Relaxed structures from a DFT study of these cases:
- dicarbonyl(methylcyclopentadienyl)(nitrosyl)molybdenum adsorbed on bare C54-TiSi2(001)
- the reaction Mo(MeCp)(CO)2(NO) → O* + C8H7MoNO2* (Mo(MeCp)(CO)2(NO) = dicarbonyl(methylcyclopentadienyl)(nitrosyl)molybdenum) on bare C54-TiSi2(001)
- the reaction Mo(MeCp)(CO)2(NO) → Mo(MeCp)(CO)2* + NO* (Mo(MeCp)(CO)2(NO) = dicarbonyl(methylcyclopentadienyl)(nitrosyl)molybdenum) on bare C54-TiSi2(001)

They can include metastable forms and reference structures, such as a clean host or a free molecule. Learned potentials proposed many of the starting structures, and made any amorphous part.

A slab (C8H7MoNO3Si64Ti32), relaxed in r2SCAN+rVV10 with the first 48 atoms held:
116
Lattice="12.5473 0 0 -1.763 12.492 0 0 0 27.5" pbc="T T F"
Si 4.962 0.254 6
Ti 2.242 0.781 6
Si 12.07 1.307 6
Si 9.447 1.816 6
Ti 6.727 2.342 6
Si 4.008 2.869 6
Si 1.384 3.377 6
Ti 11.212 3.904 6
Si 8.493 4.43 6
Si 5.869 4.939 6
Ti 3.15 5.465 6
Si 0.43 5.992 6
Si 10.354 6.5 6
Ti 7.634 7.027 6
Si 4.915 7.553 6
Si 2.292 8.062 6
Ti -0.428 8.588 6
Si 9.4 9.115 6
Si 6.776 9.623 6
Ti 4.057 10.15 6
Si 1.338 10.676 6
Si -1.286 11.184 6
Ti 8.542 11.711 6
Si 5.822 12.238 6
Ti 0 0 8.127
Si 9.828 0.527 8.127
Si 7.204 1.035 8.127
Ti 4.485 1.562 8.127
Si 1.765 2.088 8.127
Si 11.689 2.596 8.127
Ti 8.97 3.123 8.127
Si 6.25 3.65 8.127
Si 3.627 4.158 8.127
Ti 0.907 4.684 8.127
Si 10.735 5.211 8.127
Si 8.112 5.719 8.127
Ti 5.392 6.246 8.127
Si 2.673 6.773 8.127
Si 0.049 7.281 8.127
Ti 9.877 7.808 8.127
Si 7.158 8.334 8.127
Si 4.534 8.842 8.127
Ti 1.814 9.369 8.127
Si -0.905 9.896 8.127
Si 9.019 10.404 8.127
Ti 6.299 10.93 8.127
Si 3.58 11.457 8.127
Si 0.956 11.965 8.127
Ti 6.281 0.004 10.232
Si 8.044 2.086 10.231
Si 9.898 4.173 10.24
Si 1.835 5.737 10.242
Si 0.888 8.345 10.231
Si 3.555 0.508 10.283
Si 0.97 1.016 10.331
Ti 10.749 1.557 10.321
Si 5.417 2.588 10.306
Si -0.019 3.698 10.29
Ti 7.157 4.703 10.322
Si 4.463 5.22 10.299
Ti 11.653 6.243 10.294
Si 8.92 6.777 10.261
Si 6.317 7.313 10.264
Ti 3.615 7.818 10.259
Si 10.806 8.803 10.269
Ti 8.094 9.363 10.284
Si 5.354 9.924 10.278
Si 2.759 10.376 10.271
Ti -0.006 10.935 10.321
Si 9.85 11.463 10.273
Si 7.226 11.949 10.261
Ti 2.712 3.126 10.369
Si 10.16 3.017 12.342
Si 7.657 3.197 12.325
Ti 1.328 7.056 12.345
Si 0.504 9.494 12.31
Si 11.139 0.054 12.444
Ti 8.535 0.784 12.371
Si 5.818 1.28 12.385
Ti 0.412 2.445 12.416
Si 2.184 4.631 12.438
Ti 9.397 5.448 12.374
Si 6.626 6.197 12.384
Si 4.043 6.483 12.414
Si 8.589 7.971 12.392
Ti 5.812 8.65 12.409
Si 3.089 9.095 12.379
Ti 10.296 10.089 12.359
Si 7.563 10.724 12.39
Si 5.021 11.258 12.376
Si 3.274 1.739 12.545
Ti 4.966 3.907 12.516
Si 11.156 7.571 12.472
Ti 2.343 11.693 12.488
Si -0.736 12.309 12.577
Si -0.553 5.331 12.766
C 2.518 0.191 13.695
N 1.392 3.659 13.753
O -0.051 3.906 13.81
O 1.58 11.731 14.222
C 3.788 2.88 14.576
O 4.783 3.615 14.555
Mo 2.129 2.028 14.785
H 10.765 11.47 15.379
H 11.792 1.555 15.84
H -0.122 10.981 15.778
C -0.985 11.55 16.123
C 0.256 1.597 16.22
C 1.131 0.485 16.371
C 0.93 2.763 16.678
H 0.536 3.768 16.656
C 2.36 0.977 16.892
H -1.352 11.094 17.047
H 3.235 0.381 17.103
C 2.227 2.383 17.093
H 2.986 3.041 17.486
